Relaxed structures from a DFT study of interstitial C at the Σ7 (321)[-111] symmetric tilt grain boundary in CsCl-type NiAl

They can include metastable forms and reference structures, such as a clean host or a free molecule. Learned potentials proposed many of the starting structures, and made any amorphous part.

A periodic cell (Al102CNi102), relaxed in r2SCAN with the first 30 atoms held:
205
Lattice="8.267 -6.1864 0 6.6136 6.1864 0 0 0 26.4882" pbc="T T T"
Ni 4.889 -1.065 0.619
Ni 9.85 -1.065 0.619
Al 2.415 -1.02 0.623
Al 7.375 -1.02 0.623
Al 12.336 -1.02 0.623
Ni 6.543 5.121 0.619
Al 7.396 -4.945 1.087
Al 4.09 1.241 1.087
Al 9.05 1.241 1.087
Ni 1.607 1.285 1.193
Ni 6.567 1.285 1.193
Ni 11.527 1.285 1.193
Al 2.444 1.019 24.663
Al 7.404 1.019 24.663
Al 12.364 1.019 24.663
Ni 3.351 -1.249 24.97
Al 5.839 -1.201 24.968
Ni 8.311 -1.249 24.97
Al 10.8 -1.201 24.968
Ni 13.272 -1.249 24.97
Al 7.493 4.985 24.968
Ni 8.145 -5.233 25.117
Ni 4.839 0.953 25.117
Ni 9.799 0.953 25.117
Ni 6.596 -3.211 26.038
Al 9.125 -3.242 26.006
Al 5.818 2.944 26.006
Al 10.779 2.944 26.006
Ni 3.29 2.975 26.038
Ni 8.25 2.975 26.038
Ni 6.428 -2.783 2.054
Ni 11.395 -2.785 2.073
Al 3.993 -2.748 2.127
Al 8.961 -2.749 2.129
Al 5.653 3.438 2.137
Ni 8.088 3.403 2.065
Al 0.773 -0.51 2.795
Ni 3.268 -0.477 2.775
Al 5.732 -0.502 2.787
Ni 8.228 -0.47 2.762
Al 10.693 -0.508 2.791
Ni 13.189 -0.477 2.771
Ni 8.15 -4.523 3.514
Ni 4.846 1.666 3.527
Al 7.338 1.67 3.549
Ni 9.807 1.669 3.518
Al 12.298 1.667 3.539
Al 2.379 1.662 3.552
Ni 4.891 -2.298 4.329
Al 7.349 -2.296 4.287
Ni 9.845 -2.307 4.348
Al 12.313 -2.297 4.317
Al 9.007 3.89 4.313
Ni 6.543 3.882 4.362
Ni 1.591 -0.103 5.074
Al 4.063 -0.09 5.086
Ni 6.545 -0.09 5.053
Al 9.019 -0.087 5.059
Ni 11.506 -0.082 5.058
Al 13.982 -0.095 5.075
Ni 6.544 -4.07 5.831
Al 9.018 -4.093 5.833
Al 10.673 2.123 5.833
Ni 3.234 2.109 5.859
Al 5.709 2.102 5.853
Ni 8.192 2.122 5.854
Ni 8.212 -1.89 6.548
Ni 3.252 -1.867 6.604
Al 5.726 -1.854 6.594
Al 10.7 -1.86 6.608
Ni 4.906 4.319 6.603
Al 7.388 4.322 6.645
Al 7.355 0.332 7.33
Al 12.313 0.349 7.337
Ni 9.825 0.361 7.315
Ni 8.158 -5.854 7.362
Al 2.389 0.328 7.352
Ni 4.855 0.333 7.396
Ni 4.906 -3.562 8.149
Al 7.373 -3.65 8.12
Ni 9.864 -3.633 8.138
Al 4.087 2.551 8.147
Al 9.036 2.563 8.143
Ni 6.577 2.539 8.165
Ni 6.596 -1.465 8.849
Al 9.04 -1.446 8.803
Ni 11.57 -1.445 8.906
Al 5.765 4.754 8.928
Al 4.101 -1.397 8.97
Ni 8.268 4.757 8.98
Al 10.662 0.821 9.523
Al 8.98 -5.432 9.592
Al 5.705 0.71 9.63
Ni 8.158 0.685 9.612
Ni 13.086 0.743 9.615
Ni 3.149 0.778 9.609
Ni 8.244 -3.167 10.397
Ni 4.99 3.015 10.424
Al 7.462 3.004 10.435
Ni 9.925 3.05 10.445
Al 10.748 -3.151 10.467
Al 5.765 -3.094 10.48
Ni 9.842 -0.888 10.966
Al 7.397 -1.019 11.312
Al 12.403 -1.043 11.324
Ni 6.66 5.164 11.302
Al 2.52 -1.025 11.468
Ni 1.561 1.21 11.734
Al 4.108 1.166 11.729
Ni 11.504 1.206 11.712
Al 7.387 -5.003 11.752
Ni 6.581 1.228 11.757
Al 9.058 1.189 11.767
Ni 5.065 -0.989 11.895
C 10.75 -1.717 12.357
Al 9.094 -2.826 12.729
Al 5.896 3.319 12.741
Al 4.151 -2.977 12.783
Ni 6.719 -2.921 12.808
Ni 8.315 3.229 12.804
Ni 3.572 3.111 12.953
Ni 8.344 -5.021 13.89
Al 2.547 1.027 13.878
Al 7.517 1.013 13.901
Ni 5.038 1.09 13.886
Al 12.461 1.073 13.891
Ni 9.986 1.152 13.946
Al 5.821 -1.224 14.346
Al 7.464 5.001 14.32
Ni 3.33 -1.286 14.404
Al 10.768 -1.203 14.397
Ni 13.283 -1.258 14.545
Ni 8.281 -1.28 14.607
Ni 8.412 2.826 15.338
Ni 6.757 -3.373 15.371
Al 9.21 -3.4 15.408
Ni 3.448 2.778 15.403
Al 5.893 2.772 15.384
Al 10.867 2.794 15.424
Ni 1.688 0.513 16.03
Ni 6.635 0.497 16.05
Ni 11.614 0.512 16.048
Al 4.18 0.508 16.052
Al 9.134 0.535 16.084
Al 14.107 0.536 16.056
Al 12.497 -1.651 16.843
Al 2.573 -1.639 16.809
Ni 5.064 -1.647 16.812
Ni 10.031 -1.65 16.815
Ni 6.73 4.539 16.788
Al 7.523 -1.651 16.875
Al 5.863 -3.873 17.604
Ni 8.326 -3.873 17.64
Al 2.554 2.303 17.607
Ni 5.027 2.304 17.626
Al 7.514 2.315 17.58
Ni 9.981 2.324 17.634
Al 0.899 0.101 18.349
Ni 3.377 0.095 18.329
Ni 8.336 0.113 18.349
Ni 13.301 0.108 18.334
Al 5.856 0.1 18.365
Al 10.82 0.107 18.362
Al 4.21 -2.093 19.131
Ni 6.688 -2.109 19.149
Al 9.172 -2.093 19.135
Ni 11.644 -2.106 19.125
Al 5.865 4.092 19.117
Ni 8.34 4.082 19.112
Al 7.496 -4.322 19.907
Ni 9.963 -4.307 19.878
Al 4.188 1.864 19.897
Ni 6.657 1.889 19.868
Al 9.149 1.873 19.902
Ni 11.619 1.887 19.882
Al 2.583 -0.341 20.604
Al 7.543 -0.335 20.613
Al 12.503 -0.34 20.606
Ni 5.078 -0.33 20.666
Ni 10.037 -0.323 20.664
Ni 6.73 5.857 20.654
Al 5.86 -2.549 21.418
Al 10.822 -2.548 21.406
Ni 5.037 3.601 21.443
Al 7.516 3.64 21.402
Ni 8.342 -2.586 21.454
Ni 9.997 3.601 21.455
Ni 6.605 -4.754 22.175
Al 9.127 -4.786 22.229
Ni 3.299 1.435 22.168
Al 5.821 1.406 22.224
Ni 8.26 1.439 22.169
Al 10.78 1.404 22.231
Ni 1.834 -0.774 22.851
Ni 6.795 -0.768 22.856
Ni 11.755 -0.774 22.851
Al 4.255 -0.716 22.888
Al 9.217 -0.717 22.888
Al 5.909 5.465 22.884
Al 7.477 -3.124 23.738
Ni 4.991 -3.028 23.67
Ni 9.953 -3.026 23.664
Al 4.171 3.063 23.734
Al 9.129 3.063 23.738
Ni 6.647 3.161 23.663

A slab (Al102CNi102), relaxed in r2SCAN with the first 30 atoms held:
205
Lattice="8.267 -6.1864 0 6.6136 6.1864 0 0 0 38.38" pbc="T T F"
Al 2.469 1.008 17.353
Al 7.429 1.008 17.353
Al 12.389 1.008 17.353
Ni 3.372 -1.266 17.664
Ni 8.333 -1.266 17.664
Ni 13.293 -1.266 17.664
Al 5.861 -1.213 17.665
Al 10.822 -1.213 17.665
Al 7.515 4.973 17.665
Ni 8.164 -5.253 17.869
Ni 4.858 0.933 17.869
Ni 9.818 0.933 17.869
Al 9.157 -3.253 18.703
Ni 6.627 -3.219 18.742
Al 5.85 2.933 18.703
Al 10.81 2.933 18.703
Ni 3.32 2.967 18.742
Ni 8.281 2.967 18.742
Ni 4.914 -1.077 19.807
Ni 9.875 -1.077 19.807
Al 2.439 -1.022 19.806
Al 7.399 -1.022 19.806
Al 12.36 -1.022 19.806
Ni 6.568 5.109 19.807
Al 7.417 -4.951 20.29
Al 4.11 1.235 20.29
Al 9.071 1.235 20.29
Ni 1.628 1.28 20.394
Ni 6.588 1.28 20.394
Ni 11.548 1.28 20.394
C 14.093 -0.264 6.345
Al 12.441 0.904 6.445
Ni 8.49 -4.992 6.459
Al 7.526 0.934 6.492
Al 2.645 1.016 6.459
Ni 9.951 0.888 6.638
Ni 5.027 0.864 6.653
Al 5.88 -1.28 7.106
Al 10.765 -1.271 7.128
Al 7.523 4.975 7.067
Ni 13.144 -1.475 7.271
Ni 3.384 -1.163 7.3
Ni 8.335 -1.196 7.321
Al 10.854 2.766 7.809
Ni 6.754 -3.435 7.907
Al 5.914 2.677 7.899
Ni 8.4 2.812 7.91
Al 9.227 -3.362 7.959
Ni 3.436 2.751 8.01
Al 14.134 0.512 8.665
Ni 1.725 0.569 8.723
Al 4.214 0.528 8.802
Ni 6.686 0.503 8.791
Al 9.169 0.548 8.784
Ni 11.655 0.549 8.759
Ni 6.722 4.483 9.428
Al 2.565 -1.659 9.49
Ni 5.038 -1.706 9.469
Al 7.529 -1.699 9.501
Ni 10.035 -1.672 9.516
Al 12.491 -1.686 9.543
Al 5.897 -3.891 10.208
Al 7.552 2.303 10.231
Ni 10.034 2.332 10.249
Ni 8.377 -3.91 10.265
Al 2.583 2.292 10.271
Ni 5.09 2.289 10.292
Al 0.922 0.07 11.002
Al 5.881 0.067 11.043
Ni 8.357 0.074 11.027
Al 10.844 0.096 11.032
Ni 13.335 0.091 10.987
Ni 3.407 0.073 11.057
Al 4.237 -2.121 11.803
Ni 6.704 -2.15 11.774
Al 9.188 -2.127 11.81
Ni 11.663 -2.131 11.799
Ni 8.377 4.048 11.782
Al 5.894 4.073 11.791
Ni 6.699 1.866 12.542
Ni 11.66 1.871 12.538
Al 7.528 -4.34 12.558
Ni 9.997 -4.337 12.554
Al 9.185 1.848 12.55
Al 4.224 1.854 12.57
Al 2.597 -0.367 13.296
Al 7.559 -0.369 13.288
Al 12.524 -0.355 13.277
Ni 5.085 -0.344 13.339
Ni 10.05 -0.339 13.335
Ni 6.744 5.842 13.32
Al 5.887 -2.564 14.082
Ni 8.364 -2.611 14.137
Al 10.842 -2.563 14.088
Ni 5.057 3.591 14.123
Al 7.537 3.622 14.079
Ni 10.017 3.579 14.12
Ni 6.634 -4.765 14.843
Ni 3.323 1.421 14.844
Ni 8.287 1.423 14.829
Al 9.153 -4.804 14.904
Al 5.85 1.391 14.897
Al 10.812 1.389 14.895
Ni 1.855 -0.799 15.54
Ni 6.813 -0.79 15.537
Ni 11.777 -0.788 15.536
Al 4.278 -0.734 15.576
Al 9.238 -0.73 15.574
Al 5.932 5.451 15.568
Ni 5.022 -3.039 16.346
Ni 6.679 3.148 16.346
Al 7.505 -3.148 16.431
Ni 9.984 -3.04 16.35
Al 4.201 3.039 16.427
Al 9.161 3.034 16.427
Al 4.008 -2.751 21.327
Ni 6.446 -2.78 21.26
Al 8.968 -2.751 21.326
Ni 11.406 -2.78 21.26
Al 5.662 3.436 21.327
Ni 8.099 3.406 21.26
Al 0.785 -0.502 21.992
Ni 3.281 -0.479 21.967
Al 5.745 -0.502 21.992
Ni 8.241 -0.479 21.967
Al 10.705 -0.502 21.992
Ni 13.201 -0.479 21.967
Ni 8.153 -4.515 22.727
Ni 4.846 1.671 22.727
Ni 9.807 1.671 22.727
Al 2.381 1.669 22.752
Al 7.342 1.669 22.752
Al 12.302 1.669 22.752
Ni 4.891 -2.286 23.543
Al 7.354 -2.288 23.515
Ni 9.851 -2.286 23.543
Al 12.314 -2.288 23.515
Ni 6.544 3.9 23.543
Al 9.007 3.899 23.515
Ni 1.59 -0.087 24.286
Al 4.061 -0.08 24.293
Ni 6.55 -0.087 24.286
Al 9.021 -0.08 24.293
Ni 11.51 -0.087 24.286
Al 13.981 -0.08 24.293
Al 9 -4.068 25.035
Al 5.693 2.119 25.035
Al 10.653 2.119 25.035
Ni 6.523 -4.063 25.052
Ni 3.216 2.123 25.051
Ni 8.176 2.123 25.051
Ni 3.231 -1.849 25.814
Al 5.712 -1.846 25.832
Ni 8.191 -1.849 25.814
Al 10.672 -1.846 25.832
Ni 4.884 4.337 25.814
Al 7.365 4.34 25.832
Ni 8.176 -5.825 26.602
Al 2.396 0.36 26.587
Ni 4.869 0.362 26.602
Al 7.356 0.36 26.588
Ni 9.829 0.362 26.602
Al 12.316 0.36 26.587
Ni 4.846 -3.622 27.323
Al 7.336 -3.621 27.339
Ni 9.806 -3.621 27.323
Al 4.029 2.566 27.339
Ni 6.499 2.565 27.324
Al 8.989 2.566 27.339
Al 4.061 -1.401 28.136
Ni 6.554 -1.397 28.135
Al 9.021 -1.401 28.136
Ni 11.514 -1.397 28.135
Al 5.714 4.785 28.136
Ni 8.207 4.79 28.135
Al 9.004 -5.382 28.884
Ni 3.228 0.773 28.905
Al 5.697 0.805 28.884
Ni 8.188 0.773 28.905
Al 10.657 0.805 28.884
Ni 13.149 0.773 28.905
Al 5.677 -3.171 29.576
Ni 8.15 -3.156 29.598
Al 10.637 -3.171 29.576
Ni 4.843 3.03 29.598
Al 7.33 3.016 29.576
Ni 9.804 3.03 29.598
Ni 4.91 -0.939 30.438
Ni 9.87 -0.939 30.438
Ni 6.563 5.247 30.438
Al 2.399 -0.943 30.556
Al 7.359 -0.943 30.556
Al 12.319 -0.943 30.556
Ni 1.572 1.299 31.058
Ni 6.533 1.299 31.058
Ni 11.493 1.299 31.057
Al 7.365 -4.97 31.259
Al 4.058 1.216 31.259
Al 9.018 1.217 31.259
Ni 6.455 -2.83 31.721
Ni 11.416 -2.83 31.721
Ni 8.109 3.356 31.721
Al 4.021 -2.767 31.886
Al 8.981 -2.767 31.886
Al 5.675 3.419 31.886

A slab (Al102CNi102), relaxed in r2SCAN with the first 30 atoms held:
205
Lattice="8.267 -6.1864 0 6.6136 6.1864 0 0 0 38.38" pbc="T T F"
Al 2.469 1.008 17.353
Al 7.429 1.008 17.353
Al 12.389 1.008 17.353
Ni 3.372 -1.266 17.664
Ni 8.333 -1.266 17.664
Ni 13.293 -1.266 17.664
Al 5.861 -1.213 17.665
Al 10.822 -1.213 17.665
Al 7.515 4.973 17.665
Ni 8.164 -5.253 17.869
Ni 4.858 0.933 17.869
Ni 9.818 0.933 17.869
Al 9.157 -3.253 18.703
Ni 6.627 -3.219 18.742
Al 5.85 2.933 18.703
Al 10.81 2.933 18.703
Ni 3.32 2.967 18.742
Ni 8.281 2.967 18.742
Ni 4.914 -1.077 19.807
Ni 9.875 -1.077 19.807
Al 2.439 -1.022 19.806
Al 7.399 -1.022 19.806
Al 12.36 -1.022 19.806
Ni 6.568 5.109 19.807
Al 7.417 -4.951 20.29
Al 4.11 1.235 20.29
Al 9.071 1.235 20.29
Ni 1.628 1.28 20.394
Ni 6.588 1.28 20.394
Ni 11.548 1.28 20.394
Al 2.451 0.883 6.457
Al 12.437 0.898 6.478
Al 7.478 0.985 6.495
C 4.702 3.024 6.483
Ni 8.244 -5.359 6.596
Ni 9.907 0.945 6.649
Ni 4.884 1.197 6.552
Ni 13.249 -1.435 7.061
Al 5.838 -1.154 7.102
Al 10.736 -1.199 7.078
Al 7.524 4.893 7.136
Ni 8.293 -1.157 7.3
Ni 3.403 -1.142 7.317
Al 9.124 -3.436 7.762
Ni 3.347 2.826 7.784
Al 10.857 2.79 7.82
Ni 6.704 -3.411 7.898
Al 6.012 2.732 8.05
Ni 8.432 2.774 7.99
Al 14.094 0.495 8.732
Ni 1.691 0.533 8.776
Ni 6.682 0.534 8.816
Al 9.156 0.53 8.8
Ni 11.621 0.541 8.76
Al 4.202 0.577 8.764
Ni 10.011 -1.729 9.424
Al 12.488 -1.693 9.449
Al 2.58 -1.66 9.509
Ni 5.061 -1.685 9.457
Al 7.526 -1.696 9.481
Ni 6.728 4.493 9.519
Al 5.893 -3.888 10.207
Ni 8.383 -3.901 10.216
Al 2.586 2.303 10.212
Ni 5.092 2.299 10.324
Al 7.566 2.298 10.297
Ni 10.038 2.315 10.256
Al 0.913 0.086 11.04
Ni 3.405 0.104 11.027
Ni 8.351 0.06 11.047
Al 10.828 0.065 11.014
Ni 13.308 0.064 10.996
Al 5.876 0.077 11.051
Al 4.235 -2.11 11.794
Ni 6.709 -2.144 11.766
Al 9.192 -2.134 11.777
Ni 11.672 -2.141 11.753
Al 5.889 4.068 11.82
Ni 8.378 4.066 11.808
Al 7.527 -4.342 12.534
Ni 10.001 -4.318 12.54
Ni 11.655 1.869 12.516
Al 9.186 1.849 12.56
Al 4.22 1.858 12.578
Ni 6.697 1.859 12.592
Al 7.557 -0.375 13.294
Ni 10.041 -0.35 13.316
Al 12.513 -0.363 13.274
Al 2.599 -0.35 13.293
Ni 5.083 -0.341 13.344
Ni 6.74 5.848 13.34
Al 5.885 -2.568 14.07
Ni 8.365 -2.612 14.116
Al 10.847 -2.56 14.071
Ni 5.063 3.585 14.143
Al 7.542 3.629 14.095
Ni 10.017 3.589 14.117
Ni 6.635 -4.765 14.823
Ni 3.328 1.426 14.849
Ni 8.28 1.423 14.831
Al 9.158 -4.795 14.894
Al 5.846 1.383 14.92
Al 10.81 1.387 14.882
Ni 1.854 -0.786 15.543
Ni 6.815 -0.804 15.538
Ni 11.774 -0.791 15.533
Al 4.276 -0.739 15.576
Al 9.238 -0.732 15.569
Al 5.93 5.463 15.578
Ni 5.025 -3.041 16.34
Ni 9.985 -3.037 16.344
Al 7.508 -3.152 16.424
Al 4.198 3.041 16.433
Al 9.163 3.033 16.427
Ni 6.677 3.149 16.354
Al 4.008 -2.751 21.327
Ni 6.446 -2.78 21.26
Al 8.968 -2.75 21.327
Ni 11.406 -2.78 21.261
Al 5.662 3.436 21.327
Ni 8.099 3.407 21.261
Al 0.785 -0.502 21.992
Ni 3.281 -0.479 21.967
Al 5.745 -0.502 21.992
Ni 8.241 -0.479 21.967
Al 10.705 -0.502 21.992
Ni 13.201 -0.479 21.967
Ni 8.153 -4.515 22.727
Ni 4.846 1.671 22.727
Ni 9.806 1.671 22.727
Al 2.381 1.668 22.752
Al 7.341 1.669 22.752
Al 12.302 1.669 22.752
Ni 4.891 -2.286 23.543
Al 7.354 -2.288 23.515
Ni 9.851 -2.286 23.543
Al 12.314 -2.288 23.515
Ni 6.544 3.9 23.543
Al 9.007 3.899 23.516
Ni 1.59 -0.088 24.286
Al 4.061 -0.08 24.293
Ni 6.55 -0.087 24.286
Al 9.021 -0.08 24.293
Ni 11.51 -0.087 24.286
Al 13.981 -0.08 24.293
Al 9 -4.068 25.035
Al 5.693 2.118 25.035
Al 10.653 2.118 25.035
Ni 6.523 -4.063 25.051
Ni 3.216 2.123 25.052
Ni 8.176 2.123 25.052
Ni 3.231 -1.849 25.814
Al 5.711 -1.846 25.832
Ni 8.191 -1.849 25.814
Al 10.672 -1.846 25.832
Ni 4.884 4.337 25.814
Al 7.365 4.34 25.832
Ni 8.176 -5.824 26.602
Al 2.396 0.36 26.588
Ni 4.869 0.362 26.602
Al 7.356 0.36 26.588
Ni 9.829 0.362 26.602
Al 12.316 0.36 26.587
Ni 4.845 -3.622 27.323
Al 7.336 -3.621 27.339
Ni 9.805 -3.622 27.323
Al 4.029 2.566 27.339
Ni 6.499 2.565 27.324
Al 8.989 2.566 27.339
Al 4.061 -1.401 28.136
Ni 6.553 -1.397 28.135
Al 9.021 -1.401 28.136
Ni 11.513 -1.397 28.135
Al 5.714 4.785 28.136
Ni 8.207 4.789 28.135
Al 9.004 -5.382 28.884
Ni 3.228 0.773 28.905
Al 5.697 0.805 28.884
Ni 8.188 0.773 28.905
Al 10.657 0.805 28.884
Ni 13.148 0.773 28.905
Al 5.677 -3.171 29.576
Ni 8.15 -3.156 29.598
Al 10.637 -3.171 29.576
Ni 4.843 3.03 29.598
Al 7.33 3.016 29.576
Ni 9.803 3.03 29.598
Ni 4.909 -0.939 30.438
Ni 9.869 -0.939 30.438
Ni 6.563 5.247 30.438
Al 2.399 -0.943 30.556
Al 7.359 -0.943 30.556
Al 12.319 -0.943 30.556
Ni 1.572 1.298 31.057
Ni 6.532 1.298 31.058
Ni 11.493 1.298 31.058
Al 7.365 -4.97 31.259
Al 4.058 1.216 31.259
Al 9.018 1.216 31.259
Ni 6.455 -2.831 31.721
Ni 11.415 -2.83 31.721
Ni 8.109 3.356 31.721
Al 4.021 -2.767 31.886
Al 8.981 -2.767 31.886
Al 5.674 3.419 31.887

A slab (Al102CNi102), relaxed in r2SCAN with the first 30 atoms held:
205
Lattice="8.267 -6.1864 0 6.6136 6.1864 0 0 0 38.38" pbc="T T F"
Al 2.469 1.008 17.353
Al 7.429 1.008 17.353
Al 12.389 1.008 17.353
Ni 3.372 -1.266 17.664
Ni 8.333 -1.266 17.664
Ni 13.293 -1.266 17.664
Al 5.861 -1.213 17.665
Al 10.822 -1.213 17.665
Al 7.515 4.973 17.665
Ni 8.164 -5.253 17.869
Ni 4.858 0.933 17.869
Ni 9.818 0.933 17.869
Al 9.157 -3.253 18.703
Ni 6.627 -3.219 18.742
Al 5.85 2.933 18.703
Al 10.81 2.933 18.703
Ni 3.32 2.967 18.742
Ni 8.281 2.967 18.742
Ni 4.914 -1.077 19.807
Ni 9.875 -1.077 19.807
Al 2.439 -1.022 19.806
Al 7.399 -1.022 19.806
Al 12.36 -1.022 19.806
Ni 6.568 5.109 19.807
Al 7.417 -4.951 20.29
Al 4.11 1.235 20.29
Al 9.071 1.235 20.29
Ni 1.628 1.28 20.394
Ni 6.588 1.28 20.394
Ni 11.548 1.28 20.394
Al 12.797 1.43 6.29
C 11.68 -0.089 6.42
Al 2.605 0.938 6.482
Al 7.538 0.937 6.513
Ni 8.447 -5.302 6.629
Ni 10.038 0.826 6.635
Ni 5.01 0.889 6.668
Al 10.698 -1.549 7.118
Al 5.871 -1.251 7.121
Al 7.554 4.906 7.105
Ni 13.224 -1.014 7.184
Ni 3.412 -1.193 7.317
Ni 8.318 -1.219 7.379
Al 5.861 2.812 7.788
Al 9.178 -3.484 7.92
Ni 8.403 2.755 7.918
Al 10.842 2.775 7.871
Ni 6.762 -3.329 8.013
Ni 3.429 2.674 8.012
Ni 11.685 0.557 8.63
Al 7.53 -5.626 8.754
Ni 1.738 0.509 8.786
Al 4.226 0.507 8.812
Al 9.191 0.532 8.78
Ni 6.692 0.567 8.785
Al 12.491 -1.679 9.442
Ni 6.697 4.503 9.409
Al 2.571 -1.697 9.496
Ni 5.064 -1.704 9.496
Ni 10.022 -1.735 9.495
Al 7.532 -1.65 9.558
Al 5.877 -3.899 10.243
Ni 5.084 2.317 10.242
Al 7.546 2.325 10.223
Ni 8.37 -3.885 10.27
Al 2.585 2.278 10.272
Ni 10.035 2.3 10.269
Al 0.909 0.067 11.032
Ni 3.386 0.056 11.045
Al 5.875 0.087 11.044
Ni 8.367 0.105 11.035
Al 10.853 0.083 10.985
Ni 13.315 0.078 10.991
Al 4.229 -2.127 11.813
Ni 6.697 -2.135 11.804
Al 9.19 -2.117 11.81
Ni 11.67 -2.124 11.762
Al 5.884 4.074 11.779
Ni 8.363 4.053 11.792
Al 4.222 1.857 12.548
Ni 6.698 1.878 12.534
Al 7.52 -4.342 12.558
Ni 9.989 -4.33 12.556
Al 9.185 1.858 12.562
Ni 11.649 1.858 12.551
Al 2.594 -0.365 13.299
Al 7.557 -0.356 13.291
Al 12.519 -0.362 13.273
Ni 5.081 -0.341 13.338
Ni 10.051 -0.335 13.319
Ni 6.739 5.839 13.332
Al 5.883 -2.565 14.09
Ni 8.363 -2.605 14.127
Al 10.846 -2.56 14.071
Ni 5.057 3.586 14.117
Al 7.537 3.625 14.082
Ni 10.018 3.58 14.145
Ni 6.63 -4.77 14.838
Ni 3.329 1.426 14.834
Ni 8.289 1.425 14.838
Al 9.154 -4.802 14.901
Al 5.852 1.393 14.891
Al 10.81 1.384 14.903
Ni 1.858 -0.793 15.546
Ni 6.816 -0.788 15.54
Ni 11.775 -0.796 15.533
Al 4.28 -0.725 15.579
Al 9.239 -0.733 15.568
Al 5.93 5.451 15.571
Ni 9.986 -3.036 16.342
Ni 6.678 3.148 16.347
Al 7.507 -3.15 16.428
Ni 5.023 -3.04 16.351
Al 4.202 3.038 16.426
Al 9.16 3.034 16.433
Al 4.008 -2.751 21.327
Ni 6.446 -2.78 21.26
Al 8.968 -2.751 21.327
Ni 11.406 -2.78 21.26
Al 5.661 3.436 21.327
Ni 8.099 3.406 21.26
Al 0.785 -0.502 21.992
Ni 3.281 -0.479 21.967
Al 5.745 -0.502 21.992
Ni 8.241 -0.479 21.967
Al 10.705 -0.502 21.992
Ni 13.201 -0.479 21.967
Ni 8.153 -4.515 22.727
Ni 4.846 1.671 22.727
Ni 9.806 1.671 22.727
Al 2.381 1.669 22.752
Al 7.341 1.669 22.752
Al 12.301 1.669 22.752
Ni 4.89 -2.286 23.543
Al 7.353 -2.288 23.516
Ni 9.851 -2.286 23.543
Al 12.314 -2.288 23.515
Ni 6.544 3.901 23.543
Al 9.007 3.899 23.515
Ni 1.589 -0.087 24.286
Al 4.06 -0.08 24.293
Ni 6.549 -0.087 24.286
Al 9.02 -0.08 24.293
Ni 11.51 -0.087 24.286
Al 13.98 -0.08 24.293
Al 8.999 -4.068 25.035
Al 5.693 2.119 25.035
Al 10.653 2.118 25.035
Ni 6.523 -4.063 25.052
Ni 3.215 2.124 25.051
Ni 8.176 2.123 25.052
Ni 3.231 -1.849 25.814
Al 5.711 -1.846 25.832
Ni 8.191 -1.849 25.815
Al 10.671 -1.846 25.832
Ni 4.884 4.337 25.814
Al 7.365 4.34 25.832
Ni 8.176 -5.825 26.602
Al 2.395 0.36 26.588
Ni 4.869 0.362 26.602
Al 7.355 0.36 26.588
Ni 9.829 0.362 26.602
Al 12.316 0.36 26.588
Ni 4.845 -3.622 27.324
Al 7.336 -3.621 27.339
Ni 9.805 -3.621 27.324
Al 4.029 2.566 27.339
Ni 6.499 2.565 27.323
Al 8.989 2.566 27.339
Al 4.061 -1.401 28.136
Ni 6.553 -1.397 28.135
Al 9.021 -1.401 28.136
Ni 11.513 -1.397 28.135
Al 5.714 4.785 28.136
Ni 8.207 4.789 28.135
Al 9.004 -5.382 28.884
Ni 3.228 0.773 28.905
Al 5.697 0.805 28.884
Ni 8.188 0.773 28.905
Al 10.657 0.805 28.884
Ni 13.148 0.773 28.905
Al 5.677 -3.171 29.576
Ni 8.15 -3.156 29.598
Al 10.637 -3.171 29.576
Ni 4.843 3.03 29.598
Al 7.33 3.016 29.576
Ni 9.803 3.03 29.598
Ni 4.909 -0.939 30.438
Ni 9.869 -0.939 30.438
Ni 6.563 5.247 30.438
Al 2.399 -0.943 30.556
Al 7.359 -0.943 30.557
Al 12.319 -0.943 30.556
Ni 1.572 1.298 31.058
Ni 6.532 1.298 31.058
Ni 11.492 1.298 31.058
Al 7.365 -4.97 31.259
Al 4.058 1.216 31.259
Al 9.018 1.216 31.259
Ni 6.455 -2.83 31.721
Ni 11.415 -2.83 31.721
Ni 8.108 3.356 31.721
Al 4.021 -2.767 31.887
Al 8.981 -2.767 31.886
Al 5.674 3.419 31.887
